Relaxed structures: P4/mmm TiAl(101) on Pnma Sr3SiO(100)

10 cells of TiAl(101) on 2 of Sr3SiO(100), with [10-1] along [010]; the film is strained by +1.9% and +1.5% in the plane and −0.5% along its normal. The learned potential PET-MAD placed the film on the substrate, for up to three pairs of terminations. DFT then relaxed up to 6 Å on each side of the interface, with the rest of the substrate held and the rest of the film rigid, and the same atoms of each slab alone.

The interface (50 Al, 28 O, 28 Si, 84 Sr and 50 Ti atoms), relaxed in r2SCAN+rVV10:
240
Lattice="0 10.0566 0 -14.2407 0 0 0 0 50.4" pbc="T T F"
Sr -12.956 0.062 7.302
Sr -5.835 0.062 7.302
Sr -12.956 4.967 7.301
Sr -5.835 4.967 7.301
Sr -10.308 2.515 8.372
Sr -3.188 2.515 8.372
O -10.861 0.053 8.593
O -3.741 0.053 8.593
O -10.861 4.97 8.591
O -3.741 4.97 8.591
Sr -10.739 7.544 8.618
Sr -3.619 7.544 8.618
Si -14.018 7.542 8.734
Si -6.897 7.542 8.734
Si -14.123 2.514 8.848
Si -7.003 2.514 8.848
Sr -8.664 5.193 10.039
Sr -1.544 5.193 10.039
Sr -8.666 9.891 10.04
Sr -1.546 9.891 10.04
Sr -12.197 0.248 10.654
Sr -5.077 0.248 10.654
Sr -12.198 4.779 10.653
Sr -5.077 4.779 10.653
Si -10.606 7.543 12.006
Si -3.486 7.543 12.006
O -7.129 0.012 12.15
O -0.009 0.012 12.15
Sr -7.505 2.515 12.137
Sr -0.385 2.515 12.137
O -7.128 5.014 12.149
O -0.007 5.014 12.149
Sr -13.912 7.543 12.121
Sr -6.791 7.543 12.121
Si -10.667 2.515 12.31
Si -3.546 2.515 12.31
Sr -9.079 5.318 13.726
Sr -1.958 5.318 13.726
Sr -9.079 9.767 13.726
Sr -1.958 9.767 13.726
Sr -12.639 0.29 14.08
Sr -5.519 0.29 14.08
Sr -12.639 4.738 14.08
Sr -5.519 4.738 14.08
Sr -10.283 2.514 15.635
Sr -3.163 2.514 15.635
Si -7.145 7.543 15.563
Si -0.025 7.543 15.563
O -10.68 0 15.68
O -3.56 0 15.68
O -10.68 5.028 15.68
O -3.56 5.028 15.68
Sr -11.078 7.543 15.724
Sr -3.958 7.543 15.724
Si -14.216 2.514 15.797
Si -7.096 2.514 15.797
Sr -8.722 5.318 17.28
Sr -1.602 5.318 17.28
Sr -8.722 9.767 17.28
Sr -1.602 9.767 17.28
Sr -12.282 0.29 17.633
Sr -5.162 0.29 17.633
Sr -12.282 4.738 17.633
Sr -5.162 4.738 17.633
Si -10.656 7.543 19.116
Si -3.535 7.543 19.116
O -7.12 0 19.233
O 0 0 19.233
Sr -7.518 2.514 19.189
Sr -0.398 2.514 19.189
O -7.12 5.028 19.233
O 0 5.028 19.233
Sr -13.843 7.543 19.278
Sr -6.723 7.543 19.278
Si -10.705 2.514 19.35
Si -3.585 2.514 19.35
Sr -9.079 5.318 20.833
Sr -1.958 5.318 20.833
Sr -9.079 9.767 20.833
Sr -1.958 9.767 20.833
Sr -12.639 0.29 21.187
Sr -5.519 0.29 21.187
Sr -12.639 4.738 21.187
Sr -5.519 4.738 21.187
Sr -10.283 2.514 22.742
Sr -3.163 2.514 22.742
Si -7.145 7.543 22.67
Si -0.025 7.543 22.67
O -10.68 0 22.787
O -3.56 0 22.787
O -10.68 5.028 22.787
O -3.56 5.028 22.787
Sr -11.078 7.543 22.831
Sr -3.958 7.543 22.831
Si -14.216 2.514 22.904
Si -7.096 2.514 22.904
Sr -8.722 5.318 24.387
Sr -1.602 5.318 24.387
Sr -8.722 9.767 24.387
Sr -1.602 9.767 24.387
Sr -12.282 0.29 24.741
Sr -5.162 0.29 24.741
Sr -12.282 4.738 24.741
Sr -5.162 4.738 24.741
Si -10.659 7.54 26.098
Si -3.545 7.54 26.093
O -14.216 5.032 26.307
O -7.098 5.032 26.292
Sr -6.773 7.537 26.336
O -14.215 10.042 26.307
O -7.097 10.042 26.292
Si -10.686 2.51 26.374
Sr -7.406 2.51 26.364
Si -3.568 2.511 26.379
Sr -0.293 2.509 26.399
Sr -13.879 7.536 26.358
Sr -9.182 5.222 27.873
Sr -2.059 5.246 27.878
Sr -2.057 9.828 27.879
Sr -9.179 9.852 27.875
Sr -12.59 0.105 28.429
Sr -5.466 0.099 28.391
Sr -12.591 4.892 28.433
Sr -5.466 4.899 28.395
Si -7.226 7.522 29.522
Si -7.326 2.491 29.644
Si -0.076 7.523 29.564
Si -0.205 2.49 29.711
O -10.558 5.054 29.846
O -3.464 5.071 29.827
O -10.557 10.003 29.847
O -3.465 9.987 29.827
Sr -10.863 2.493 30.446
Sr -3.716 2.494 30.386
Sr -11.117 7.528 30.526
Sr -4.045 7.529 30.535
Sr -8.374 5.074 31.099
Sr -1.308 5.088 31.116
Sr -1.305 9.946 31.116
Sr -8.369 9.958 31.1
Al -11.454 0.078 33.768
Al -11.453 5.111 33.775
Al -5.793 0.056 33.856
Al -2.975 0.086 33.894
Ti -12.887 2.6 33.926
Ti -7.223 2.586 33.901
Al -5.794 5.098 33.856
Al -2.976 5.112 33.899
Ti -7.216 7.614 33.928
Al -0.057 0.052 34.029
Ti -4.355 2.607 34.029
Ti -1.538 2.606 33.959
Al -0.056 5.082 34.033
Ti -12.893 7.628 33.951
Ti -1.538 7.636 33.993
Al -8.652 0.052 34.105
Ti -10.058 2.587 34.065
Al -8.652 5.086 34.106
Ti -10.061 7.616 34.07
Ti -4.349 7.635 34.072
Ti -12.899 0.988 36.224
Ti -4.369 0.966 36.224
Ti -1.516 0.978 36.243
Al -11.5 3.511 36.22
Al -5.805 3.512 36.211
Al -2.93 3.5 36.234
Al -0.086 3.494 36.227
Ti -12.899 6.017 36.232
Ti -4.368 5.995 36.234
Ti -1.516 6.007 36.249
Al -11.498 8.541 36.227
Al -5.808 8.543 36.225
Al -2.927 8.534 36.25
Al -0.084 8.527 36.237
Ti -10.066 0.972 36.274
Ti -7.201 1.005 36.256
Al -8.616 3.49 36.259
Ti -10.067 6.002 36.276
Ti -7.202 6.035 36.264
Al -8.618 8.52 36.265
Al -11.483 1.916 38.537
Al -8.634 1.916 38.537
Al -5.786 1.916 38.537
Al -2.938 1.916 38.537
Al -0.09 1.916 38.537
Ti -12.907 4.43 38.537
Ti -10.059 4.43 38.537
Ti -7.21 4.43 38.537
Ti -4.362 4.43 38.537
Ti -1.514 4.43 38.537
Al -11.483 6.944 38.537
Al -8.634 6.944 38.537
Al -5.786 6.944 38.537
Al -2.938 6.944 38.537
Al -0.09 6.944 38.537
Ti -12.907 9.458 38.537
Ti -10.059 9.458 38.537
Ti -7.21 9.458 38.537
Ti -4.362 9.458 38.537
Ti -1.514 9.458 38.537
Al -11.481 0.308 40.831
Al -8.633 0.308 40.831
Al -5.785 0.308 40.831
Al -2.937 0.308 40.831
Al -0.089 0.308 40.831
Ti -12.908 2.82 40.81
Ti -10.06 2.82 40.81
Ti -7.212 2.82 40.81
Ti -4.363 2.82 40.81
Ti -1.515 2.82 40.81
Al -11.481 5.337 40.831
Al -8.633 5.337 40.831
Al -5.785 5.337 40.831
Al -2.937 5.337 40.831
Al -0.089 5.337 40.831
Ti -12.908 7.848 40.81
Ti -10.06 7.848 40.81
Ti -7.212 7.848 40.81
Ti -4.363 7.848 40.81
Ti -1.515 7.848 40.81
Ti -12.908 1.213 43.065
Ti -10.059 1.213 43.065
Ti -7.211 1.213 43.065
Ti -4.363 1.213 43.065
Ti -1.515 1.213 43.065
Ti -12.908 6.241 43.065
Ti -10.059 6.241 43.065
Ti -7.211 6.241 43.065
Ti -4.363 6.241 43.065
Ti -1.515 6.241 43.065
Al -11.484 3.746 43.178
Al -8.636 3.746 43.178
Al -5.788 3.746 43.178
Al -2.94 3.746 43.178
Al -0.092 3.746 43.178
Al -11.484 8.775 43.178
Al -8.636 8.775 43.178
Al -5.788 8.775 43.178
Al -2.94 8.775 43.178
Al -0.092 8.775 43.178

The strained slab of P4/mmm TiAl(101) alone (50 Al and 50 Ti atoms), relaxed in r2SCAN+rVV10:
100
Lattice="0 10.0566 0 -14.2407 0 0 0 0 22.4" pbc="T T F"
Al -11.481 0.003 6.567
Al -8.633 0.002 6.567
Al -5.785 0.003 6.567
Al -2.937 0.003 6.567
Al -0.089 0.003 6.567
Al -11.481 5.031 6.567
Al -8.633 5.031 6.567
Al -5.785 5.031 6.567
Al -2.937 5.031 6.567
Al -0.089 5.031 6.567
Ti -12.905 2.537 6.685
Ti -10.057 2.537 6.685
Ti -7.209 2.537 6.685
Ti -4.361 2.537 6.685
Ti -1.513 2.537 6.685
Ti -12.905 7.565 6.685
Ti -10.057 7.565 6.686
Ti -7.208 7.565 6.685
Ti -4.361 7.565 6.685
Ti -1.512 7.566 6.685
Ti -12.905 0.941 8.913
Ti -10.057 0.941 8.913
Ti -7.209 0.941 8.913
Ti -4.36 0.941 8.913
Ti -1.512 0.941 8.913
Al -11.481 3.461 8.901
Al -8.633 3.461 8.901
Al -5.785 3.461 8.901
Al -2.937 3.461 8.901
Al -0.088 3.461 8.901
Ti -12.905 5.969 8.913
Ti -10.057 5.969 8.913
Ti -7.209 5.969 8.913
Ti -4.36 5.969 8.913
Ti -1.512 5.969 8.913
Al -11.481 8.489 8.901
Al -8.633 8.489 8.901
Al -5.785 8.489 8.901
Al -2.937 8.489 8.901
Al -0.088 8.489 8.901
Al -11.481 1.867 11.199
Al -8.633 1.867 11.199
Al -5.785 1.867 11.199
Al -2.936 1.867 11.199
Al -0.088 1.867 11.199
Ti -12.905 4.381 11.199
Ti -10.057 4.381 11.199
Ti -7.209 4.381 11.199
Ti -4.36 4.381 11.199
Ti -1.512 4.381 11.199
Al -11.481 6.896 11.199
Al -8.633 6.896 11.199
Al -5.785 6.896 11.199
Al -2.936 6.896 11.199
Al -0.088 6.896 11.199
Ti -12.905 9.41 11.199
Ti -10.057 9.41 11.199
Ti -7.209 9.41 11.199
Ti -4.36 9.41 11.199
Ti -1.512 9.41 11.199
Al -11.48 0.26 13.493
Al -8.631 0.26 13.493
Al -5.783 0.26 13.493
Al -2.935 0.26 13.493
Al -0.087 0.26 13.493
Ti -12.906 2.771 13.472
Ti -10.058 2.771 13.472
Ti -7.21 2.771 13.472
Ti -4.362 2.771 13.472
Ti -1.514 2.771 13.472
Al -11.48 5.288 13.493
Al -8.631 5.288 13.493
Al -5.783 5.288 13.493
Al -2.935 5.288 13.493
Al -0.087 5.288 13.493
Ti -12.906 7.799 13.472
Ti -10.058 7.799 13.472
Ti -7.21 7.799 13.472
Ti -4.362 7.799 13.472
Ti -1.514 7.799 13.472
Ti -12.906 1.164 15.726
Ti -10.058 1.164 15.726
Ti -7.209 1.164 15.726
Ti -4.361 1.164 15.726
Ti -1.513 1.164 15.726
Ti -12.906 6.193 15.726
Ti -10.058 6.193 15.726
Ti -7.209 6.193 15.726
Ti -4.361 6.193 15.726
Ti -1.513 6.193 15.726
Al -11.482 3.698 15.84
Al -8.634 3.698 15.84
Al -5.786 3.698 15.84
Al -2.938 3.698 15.84
Al -0.09 3.698 15.84
Al -11.482 8.726 15.84
Al -8.634 8.726 15.84
Al -5.786 8.726 15.84
Al -2.938 8.726 15.84
Al -0.09 8.726 15.84
